Relaxed structures from a DFT study of the asymmetric 61° grain boundary (-7 -1 2)/(-5 3 2) in MnP-type RhSi

They can include metastable forms and reference structures, such as a clean host or a free molecule. Learned potentials proposed many of the starting structures, and made any amorphous part.

A form of the boundary (164 Rh and 164 Si atoms), relaxed in r2SCAN:
328
Lattice="8.9398 0 0.0036 -2.5782 16.5149 -0.0071 3.9853 0.4689 30.7674" pbc="T T T"
Si 6.989 3.203 0.098
Rh 5.738 8.975 0.245
Si 2.741 12.021 0.226
Rh 2.584 0.719 0.252
Rh 8.591 1.373 0.491
Si 5.782 6.583 0.508
Rh 2.771 9.619 0.476
Si 1.596 15.392 0.67
Si 0.246 5.284 0.833
Rh 4.804 2.822 1.038
Rh -1.064 11.065 0.954
Si 4.929 14.105 1.002
Si -1.01 8.67 1.219
Rh 4.914 11.706 1.201
Rh 1.861 3.457 1.258
Si 6.403 0.98 1.436
Si 2.403 7.381 1.561
Rh 1.1 13.157 1.679
Rh 7.008 4.933 1.787
Si -1.771 16.189 1.752
Si 1.134 10.756 1.932
Rh 4.064 5.585 1.991
Rh -1.839 13.788 1.957
Si 8.618 3.075 2.188
Si 4.541 9.463 2.262
Si 3.051 1.76 2.511
Rh 0.221 7.014 2.503
Rh 3.325 15.249 2.532
Rh 6.208 7.665 2.744
Si 3.275 12.878 2.698
Rh 0.398 15.888 2.723
Si 1.882 5.173 2.935
Si 6.66 11.556 2.982
Rh 8.14 0.844 3.248
Rh 2.371 9.107 3.225
Si 5.276 3.899 3.264
Rh -0.622 9.735 3.412
Si 5.505 14.971 3.45
Rh 5.229 1.514 3.475
Si 4.037 7.298 3.684
Si -0.087 13.64 3.712
Rh 4.47 11.188 3.942
Rh 1.441 2.904 4.017
Si 7.438 6.013 4.015
Rh 1.543 11.83 4.098
Si 1.361 0.523 4.228
Rh 7.483 3.631 4.244
Si 6.144 9.372 4.423
Si 2.091 15.834 4.584
Rh 3.672 5.079 4.725
Si 0.659 8.11 4.707
Rh 6.648 13.24 4.719
Si 3.613 2.687 4.94
Rh 0.711 5.716 4.974
Si -0.699 11.475 5.062
Rh 3.719 13.953 5.079
Si 6.968 1.412 5.264
Si 2.751 10.237 5.523
Rh -0.124 15.284 5.451
Rh 5.854 7.163 5.577
Si 5.858 4.797 5.744
Rh 2.839 7.814 5.69
Rh 5.944 15.951 5.74
Si 1.515 13.517 5.811
Si 0.292 3.442 6.011
Si 4.881 12.104 6.09
Rh 4.83 1.089 6.21
Rh 7.939 9.213 6.151
Rh 4.896 9.752 6.431
Rh 1.875 1.486 6.521
Si 8.012 6.804 6.485
Si 3.746 15.76 6.65
Si 2.505 5.572 6.706
Rh 0.941 11.283 6.728
Rh 7.083 3.146 6.996
Si 7.184 14.297 7.005
Si 8.591 1.236 7.245
Rh 4.186 3.78 7.204
Si 1.227 8.842 7.179
Rh 6.855 11.836 7.301
Si 0.702 16.183 7.58
Rh 0.362 5.122 7.743
Rh 4.855 13.91 7.736
Si 4.922 7.769 7.875
Rh 0.376 13.885 7.913
Si 1.964 3.38 7.979
Rh 6.387 5.879 8.175
Si 8.346 10.318 8.232
Si 2.636 12.504 8.151
Rh 2.581 7.189 8.375
Rh 2.815 10.122 8.388
Si 5.449 2.443 8.621
Rh 8.563 7.833 8.628
Rh 5.32 0.133 8.703
Si 4.151 5.502 8.766
Si 5.157 10.106 8.81
Rh 2.989 1.696 9.176
Rh 7.601 1.592 9.354
Si 6.029 12.471 9.44
Si 4.834 15.64 9.433
Si 9.825 0.513 9.456
Si 8.309 3.861 9.469
Rh 7.053 14.63 9.536
Rh 2.662 14.203 9.78
Si 0.783 6.163 9.94
Rh 8.327 11.897 10.106
Rh 6.065 8.351 10.175
Si 1.664 10.806 10.312
Rh 3.98 11.762 10.267
Si 0.377 14.151 10.345
Si 8.32 9.425 10.405
Rh 1.583 8.425 10.546
Si 2.938 3.399 10.847
Rh 7.438 5.711 10.773
Rh 2.981 5.769 10.84
Si 1.605 16.432 10.788
Si 5.291 4.717 10.909
Rh 5.143 2.263 10.995
Rh 9.681 2.281 11.051
Si 3.895 8.042 11.107
Si 5.152 10.232 11.542
Rh -0.583 16.091 11.545
Rh 3.874 16.104 11.563
Si 6.109 15.012 11.736
Si 7.428 1.88 11.827
Si 3.826 13.677 11.75
Rh 1.557 12.603 11.887
Rh 6.026 12.612 11.92
Si 8.675 4.212 12.146
Si 7.322 7.536 12.376
Rh 2.914 9.969 12.403
Rh 7.318 9.953 12.424
Rh 5.132 6.495 12.549
Rh 9.558 6.511 12.509
Si 0.65 8.928 12.608
Si 8.267 12.283 12.627
Rh 6.443 3.827 12.962
Rh 1.982 3.881 12.991
Si 0.574 14.587 13.029
Si 1.889 1.458 13.084
Rh 4.113 0.383 13.241
Si 4.179 2.774 13.154
Rh 8.601 0.36 13.271
Si 2.871 6.157 13.301
Si 4.135 8.432 13.746
Rh 2.826 14.238 13.846
Rh 7.301 14.214 13.849
Si 2.786 11.839 13.935
Si 5.056 13.157 14.03
Rh 4.995 10.748 14.101
Rh 0.551 10.783 14.079
Si 3.789 16.519 14.066
Si 7.622 2.313 14.428
Si 6.337 5.673 14.544
Rh 1.879 8.09 14.536
Rh 6.372 8.102 14.54
Rh 4.101 4.627 14.699
Rh 8.556 4.624 14.671
Si 8.583 7.021 14.656
Si 7.241 10.43 14.866
Rh 5.395 1.957 15.22
Rh 9.871 1.971 15.227
Si 8.501 12.72 15.279
Si 3.146 0.881 15.4
Si 7.214 16.091 15.366
Si 1.858 4.252 15.487
Rh 0.489 15.002 15.539
Rh 4.964 15.015 15.546
Si 3.118 6.543 15.9
Si 1.776 9.951 16.11
Rh 1.804 12.349 16.095
Rh 6.258 12.346 16.067
Rh 3.987 8.871 16.226
Rh 8.48 8.882 16.23
Si 4.023 11.3 16.222
Si 2.737 14.66 16.338
Si 6.57 0.453 16.7
Si 5.303 3.815 16.736
Rh 5.365 6.224 16.665
Rh 9.808 6.189 16.687
Si 7.573 5.134 16.831
Rh 7.534 2.735 16.92
Rh 3.058 2.759 16.917
Si 6.224 8.54 17.02
Si 7.488 10.815 17.465
Rh 1.759 16.613 17.495
Rh 6.246 16.589 17.525
Si 6.18 14.198 17.612
Si 9.786 2.386 17.737
Si 8.47 15.514 17.682
Rh 3.917 13.145 17.804
Rh 8.377 13.092 17.775
Si 2.092 4.69 18.139
Si 9.709 8.045 18.158
Rh 5.227 10.478 18.217
Rh 3.041 7.02 18.342
Rh 0.802 10.461 18.257
Rh 7.445 7.003 18.363
Si 3.037 9.437 18.39
Si 1.684 12.761 18.62
Rh 4.334 4.361 18.846
Rh 8.803 4.369 18.879
Si 2.931 15.092 18.939
Si 4.251 1.961 19.03
Si 6.533 3.296 19.016
Rh 6.485 0.869 19.203
Rh 10.942 0.881 19.221
Si 5.207 6.74 19.224
Si 6.465 8.93 19.659
Rh 0.678 14.691 19.715
Rh 5.216 14.709 19.771
Rh 7.378 11.204 19.926
Si 5.068 12.255 19.857
Si 7.422 13.573 19.919
Si 8.754 0.541 19.978
Rh 2.921 11.261 19.993
Rh 8.777 8.547 20.22
Si 9.983 2.822 20.421
Si 2.039 7.547 20.361
Rh 6.379 5.211 20.499
Si 8.696 6.167 20.454
Rh 4.294 8.621 20.591
Rh 2.033 5.076 20.66
Si 9.576 10.81 20.826
Rh 7.698 2.769 20.986
Rh 3.307 2.343 21.23
Si 5.525 1.332 21.333
Si 4.33 4.502 21.326
Si 2.05 13.112 21.297
Si 0.534 16.46 21.31
Rh 2.759 15.38 21.412
Rh 7.371 15.277 21.59
Si 5.202 6.867 21.956
Si 6.209 11.47 22
Rh 1.797 9.14 22.138
Si 4.911 14.53 22.145
Rh 5.039 16.84 22.063
Rh 7.544 6.85 22.378
Rh 7.778 9.783 22.391
Si 2.013 6.655 22.534
Si 7.724 4.468 22.615
Rh 3.972 11.094 22.591
Si 8.396 13.592 22.787
Rh 9.983 3.088 22.853
Si 5.437 9.204 22.891
Rh 5.505 3.062 23.03
Rh 9.998 11.85 23.023
Si 9.657 0.789 23.186
Rh 3.504 5.137 23.465
Si 1.768 15.736 23.521
Si 9.132 8.13 23.587
Rh 6.174 13.193 23.562
Si 3.176 2.676 23.761
Rh 3.276 13.826 23.77
Rh 9.418 5.689 24.038
Si 6.614 1.213 24.116
Si 7.854 11.4 24.06
Rh 8.484 15.486 24.245
Rh 5.463 7.221 24.335
Si 2.348 10.169 24.281
Rh 2.421 7.76 24.615
Rh 5.529 15.883 24.556
Si 5.478 4.869 24.676
Si 10.068 13.531 24.755
Rh 4.415 1.022 25.026
Si 8.845 3.455 24.955
Si 4.502 12.176 25.022
Rh 7.521 9.159 25.076
Si 7.609 6.735 25.243
Rh 4.506 9.81 25.189
Rh 10.483 1.689 25.315
Si 3.391 15.56 25.502
Rh 6.64 3.02 25.687
Si 11.058 5.498 25.704
Rh 9.649 11.257 25.792
Si 6.747 14.286 25.826
Rh 3.711 3.732 26.047
Rh 6.687 11.893 26.041
Si 9.701 8.863 26.059
Si 8.268 1.139 26.182
Si 4.216 7.601 26.343
Rh 2.876 13.341 26.522
Si 8.998 16.449 26.538
Rh 8.816 5.142 26.668
Rh 8.918 14.069 26.749
Rh 5.889 5.784 26.824
Si 2.922 10.959 26.751
Si 10.446 3.332 27.054
Si 6.322 9.675 27.082
Si 4.854 2.002 27.316
Rh 5.13 15.459 27.291
Rh 10.981 7.238 27.354
Rh 7.988 7.866 27.541
Si 5.083 13.073 27.502
Rh 2.22 16.128 27.518
Si 3.699 5.417 27.784
Si 8.477 11.8 27.831
Rh 9.961 1.084 28.043
Rh 4.151 9.307 28.022
Si 7.084 4.094 28.068
Rh 7.034 1.723 28.234
Rh 10.138 9.959 28.263
Si 7.309 15.212 28.255
Si 5.819 7.51 28.504
Si 1.741 13.898 28.578
Rh 12.198 3.185 28.809
Si 9.226 6.216 28.834
Rh 6.295 11.388 28.775
Si 12.13 0.783 29.014
Rh 3.352 12.039 28.979
Rh 9.26 3.815 29.087
Si 7.957 9.592 29.205
Si 3.956 15.992 29.33
Si 11.369 8.302 29.547
Rh 8.499 13.515 29.508
Rh 5.446 5.266 29.565
Rh 5.556 14.15 29.728
Si 5.43 2.867 29.764
Rh 11.424 5.908 29.812
Si 10.114 11.689 29.933
Si 8.763 1.58 30.096
Rh 7.588 7.354 30.29
Si 4.577 10.39 30.258
Rh 1.768 15.6 30.275
Si 7.618 4.951 30.54
Rh 4.621 7.997 30.521
Rh 7.775 16.253 30.514
Si 3.37 13.769 30.668

A form of the boundary (164 Rh and 164 Si atoms), relaxed in r2SCAN:
328
Lattice="8.9398 0 0.0058 -2.5782 16.5149 0.0035 3.734 0.9867 30.6898" pbc="T T T"
Si 6.951 3.205 0.071
Rh 2.571 0.73 0.242
Rh 5.753 8.965 0.261
Si 2.784 12.014 0.261
Rh 8.565 1.368 0.483
Si 5.751 6.585 0.483
Rh 2.802 9.618 0.497
Si 1.604 15.406 0.68
Si 0.193 5.311 0.803
Rh 4.764 2.82 1.004
Rh -1.011 11.066 1
Si 4.966 14.093 1.01
Rh 1.827 3.485 1.194
Si -1.007 8.682 1.242
Rh 4.969 11.692 1.237
Si 6.38 0.985 1.421
Si 2.385 7.41 1.566
Rh 6.96 4.924 1.747
Rh 1.145 13.159 1.741
Si -1.769 16.196 1.75
Rh 4.02 5.582 1.964
Si 1.176 10.766 1.974
Rh -1.793 13.793 1.97
Si 8.586 3.084 2.153
Si 4.575 9.451 2.29
Si 2.989 1.797 2.476
Rh 0.203 7.022 2.502
Rh 3.34 15.235 2.515
Si 3.324 12.858 2.71
Rh 0.408 15.924 2.703
Rh 6.2 7.636 2.773
Si 1.828 5.202 2.885
Si 6.724 11.536 3.028
Rh 8.113 0.804 3.228
Si 5.205 3.888 3.216
Rh 2.404 9.131 3.264
Si 5.524 14.942 3.445
Rh 5.181 1.472 3.464
Rh -0.538 9.776 3.485
Si 4.029 7.28 3.694
Si -0.081 13.675 3.752
Rh 1.392 3.004 3.913
Si 7.388 5.958 4.024
Rh 4.508 11.18 3.952
Si 1.338 0.581 4.216
Rh 7.372 3.568 4.17
Rh 1.569 11.832 4.227
Si 6.225 9.347 4.418
Si 2.1 15.79 4.521
Rh 3.585 5.057 4.691
Rh 6.686 13.234 4.712
Si 0.701 8.142 4.755
Si 3.593 2.659 4.894
Rh 0.663 5.734 4.954
Rh 3.71 13.898 5.037
Si 6.93 1.324 5.217
Si -0.582 11.485 5.241
Rh -0.051 15.36 5.42
Si 2.799 10.25 5.586
Si 5.752 4.699 5.7
Rh 5.838 7.058 5.676
Rh 2.887 7.831 5.722
Rh 5.9 15.899 5.728
Si 1.501 13.544 5.833
Si 9.115 3.485 5.952
Si 4.904 12.147 6.088
Rh 4.791 0.954 6.281
Rh 1.881 1.805 6.345
Rh 8.011 9.321 6.254
Si 8.057 6.928 6.384
Rh 5.004 9.79 6.385
Si 2.404 5.554 6.649
Si 3.717 15.688 6.576
Rh 6.98 2.98 6.865
Si 7.179 14.185 6.93
Rh 1.227 11.301 7.059
Rh 4.012 3.675 7.177
Rh 6.855 11.841 7.243
Si 8.612 1.235 7.256
Si 1.275 8.962 7.33
Rh 0.244 5.154 7.749
Si 4.503 7.91 7.77
Rh 4.747 13.936 7.807
Rh -1.087 16.249 7.788
Rh 0.413 13.955 7.915
Si 1.783 3.422 8.033
Si 1.25 16.233 8.08
Si 6.607 9.682 8.165
Si 2.582 12.807 8.185
Si 6.375 6.558 8.347
Rh 2.31 7.099 8.356
Si 5.194 2.054 8.487
Rh 8.363 7.844 8.651
Rh 3.244 9.724 8.737
Si 3.972 5.465 8.784
Rh 6.056 4.349 9.025
Rh 2.859 1.799 9.324
Rh 7.38 1.708 9.374
Si 6 12.407 9.382
Si 4.701 15.834 9.419
Si 8.339 3.992 9.638
Rh 2.524 14.769 9.608
Si 9.543 0.645 9.651
Rh 6.846 14.639 9.704
Si 0.658 6.298 10.018
Si 1.56 11.051 9.986
Rh 8.284 12.081 10.028
Rh 5.984 8.613 10.119
Rh 3.773 12.154 10.108
Si 8.304 9.726 10.203
Si 0.258 14.391 10.351
Rh 1.448 8.603 10.491
Si 1.533 16.713 10.713
Rh 7.354 5.969 10.839
Si 2.786 3.594 10.871
Rh 2.856 5.967 10.867
Rh 5.007 2.475 11.045
Si 3.762 8.327 10.963
Rh 9.499 2.491 11.125
Si 5.079 4.931 11.057
Si 5.028 10.547 11.328
Si 3.691 13.965 11.643
Rh -0.702 16.342 11.555
Rh 3.768 16.379 11.572
Rh 1.459 12.875 11.771
Rh 5.925 12.877 11.797
Si 5.958 15.293 11.774
Si 7.251 2.15 11.86
Si 8.552 4.471 12.233
Rh 7.234 10.235 12.241
Rh 2.818 10.274 12.234
Si 7.193 7.839 12.326
Rh 4.994 6.821 12.499
Rh 9.438 6.775 12.528
Si 0.538 9.188 12.521
Si 8.182 12.522 12.522
Rh 1.848 4.123 13.033
Rh 6.298 4.128 13.004
Si 0.495 14.811 12.964
Si 1.786 1.704 13.118
Rh 3.988 0.635 13.235
Si 4.049 3.04 13.175
Rh 8.472 0.636 13.288
Si 2.762 6.44 13.315
Si 3.991 8.75 13.654
Si 2.685 12.081 13.82
Rh 2.729 14.49 13.771
Rh 7.197 14.488 13.753
Rh 4.917 11.042 13.941
Si 4.95 13.428 13.932
Rh 0.437 11.024 13.993
Si 3.651 16.798 14.045
Si 7.495 2.595 14.448
Rh 1.767 8.371 14.492
Rh 6.236 8.39 14.486
Si 6.171 5.991 14.58
Si 8.444 7.304 14.644
Rh 3.958 4.897 14.731
Rh 8.414 4.907 14.71
Si 7.138 10.67 14.766
Rh 5.258 2.235 15.214
Rh 9.738 2.242 15.245
Si 8.397 12.962 15.173
Si 7.1 16.347 15.31
Si 3.015 1.164 15.377
Rh 0.377 15.269 15.442
Si 1.719 4.549 15.514
Rh 4.858 15.276 15.473
Si 2.978 6.841 15.921
Si 1.672 10.207 16.043
Rh 1.702 12.604 15.978
Rh 6.157 12.614 15.956
Si 3.944 11.52 16.107
Rh 3.879 9.121 16.201
Rh 8.349 9.14 16.195
Si 2.621 14.916 16.239
Si 6.465 0.714 16.642
Rh 5.198 6.469 16.746
Rh 9.678 6.487 16.694
Si 5.165 4.083 16.755
Rh 2.918 3.024 16.934
Rh 7.386 3.022 16.916
Si 7.431 5.43 16.867
Si 6.125 8.761 17.033
Si 7.354 11.071 17.372
Rh 1.643 16.875 17.399
Si 6.066 14.472 17.512
Rh 6.127 16.877 17.452
Si 8.33 15.807 17.569
Si 9.621 2.7 17.723
Rh 3.817 13.383 17.683
Rh 8.268 13.389 17.654
Si 1.934 4.989 18.165
Si 9.578 8.324 18.166
Rh 0.677 10.736 18.159
Rh 5.122 10.691 18.189
Rh 2.882 7.276 18.446
Si 2.922 9.673 18.361
Rh 7.298 7.237 18.453
Si 1.563 13.041 18.454
Si 2.865 15.361 18.827
Si 4.157 2.219 18.913
Rh 4.191 4.635 18.89
Rh 8.656 4.637 18.916
Si 6.425 3.546 19.044
Rh 6.347 1.132 19.115
Rh 10.817 1.169 19.132
Si 5.088 6.965 19.359
Si 5.036 12.58 19.63
Rh 0.617 15.021 19.562
Rh 5.108 15.036 19.642
Si 6.353 9.184 19.724
Rh 2.762 11.542 19.848
Rh 7.259 11.544 19.82
Si 7.329 13.917 19.816
Si 8.582 0.799 19.974
Rh 8.668 8.908 20.196
Si 9.857 3.121 20.336
Si 1.811 7.785 20.484
Rh 6.343 5.358 20.579
Rh 4.131 8.898 20.568
Rh 1.831 5.431 20.659
Si 8.556 6.46 20.701
Si 9.457 11.213 20.669
Rh 3.269 2.873 20.983
Si 1.777 13.519 21.049
Si 0.573 16.866 21.036
Rh 7.592 2.742 21.079
Si 5.414 1.677 21.268
Si 4.116 5.104 21.305
Rh 2.736 15.803 21.313
Rh 7.256 15.713 21.363
Rh 4.06 13.162 21.662
Rh 6.871 7.787 21.95
Si 6.143 12.046 21.903
Rh 1.752 9.667 22.036
Si 4.921 15.458 22.2
Rh 7.806 10.412 22.331
Si 3.741 10.953 22.34
Si 7.533 4.704 22.502
Si 3.509 7.829 22.522
Si 8.866 1.279 22.607
Si 8.332 14.09 22.654
Rh 9.703 3.557 22.772
Rh 11.203 1.262 22.899
Rh 5.369 3.576 22.88
Si 5.613 9.601 22.917
Rh 9.872 12.357 22.938
Rh 3.261 5.67 23.444
Si 8.84 8.549 23.357
Si 1.504 16.276 23.432
Rh 6.103 13.837 23.51
Rh 8.888 6.21 23.628
Si 2.936 3.326 23.757
Rh 3.136 14.531 23.822
Si 7.712 11.958 24.038
Si 6.399 1.823 24.111
Rh 5.111 7.722 24.302
Si 2.058 10.583 24.303
Rh 8.234 15.706 24.342
Rh 2.105 8.19 24.433
Rh 5.325 16.557 24.406
Si 5.212 5.364 24.599
Si 1.001 14.026 24.735
Si 8.614 3.967 24.854
Rh 4.216 1.612 24.959
Rh 7.228 9.68 24.965
Rh 4.278 10.454 25.011
Si 4.363 12.812 24.987
Si 7.316 7.261 25.101
Rh 10.166 2.151 25.267
Si 10.698 6.027 25.446
Si 3.186 16.187 25.47
Rh 6.406 3.613 25.65
Rh 9.453 11.777 25.733
Si 6.522 14.852 25.793
Si 9.415 9.37 25.932
Rh 3.43 4.277 25.975
Rh 6.531 12.454 25.996
Si 8.015 1.722 26.167
Si 3.89 8.165 26.27
Rh 8.547 5.679 26.46
Rh 2.743 13.943 26.517
Si 8.777 16.93 26.471
Rh 5.608 6.331 26.735
Si 2.728 11.553 26.663
Rh 8.724 14.507 26.774
Si 10.197 3.836 26.935
Si 6.086 10.232 26.993
Si 4.591 2.569 27.242
Rh 10.654 7.735 27.202
Rh 4.934 16.039 27.223
Rh 7.711 8.381 27.423
Si 4.91 13.623 27.471
Rh 2.002 16.707 27.459
Si 3.391 5.975 27.659
Si 8.288 12.309 27.802
Rh 3.916 9.875 27.914
Rh 9.707 1.587 27.984
Si 6.791 4.654 27.977
Rh 6.776 2.276 28.172
Rh 9.913 10.489 28.185
Si 7.126 15.715 28.211
Si 5.541 8.06 28.397
Si 1.529 14.427 28.534
Rh 11.909 3.718 28.717
Si 8.939 6.745 28.714
Rh 6.096 11.929 28.723
Si 11.885 1.316 28.937
Rh 8.971 4.352 28.946
Rh 3.156 12.587 28.94
Si 7.731 10.101 29.121
Si 3.735 16.526 29.266
Rh 5.146 5.819 29.45
Si 11.122 8.829 29.445
Rh 8.289 14.027 29.493
Si 5.15 3.419 29.677
Rh 11.126 6.445 29.687
Rh 5.351 14.691 29.683
Si 9.922 12.2 29.884
Si 8.511 2.105 30.008
Rh 7.313 7.894 30.19
Si 4.365 10.926 30.204
Rh 1.55 16.144 30.204
Si 7.332 5.498 30.426
Rh 4.362 8.547 30.426
Rh 7.544 16.781 30.445
Si 3.165 14.306 30.616
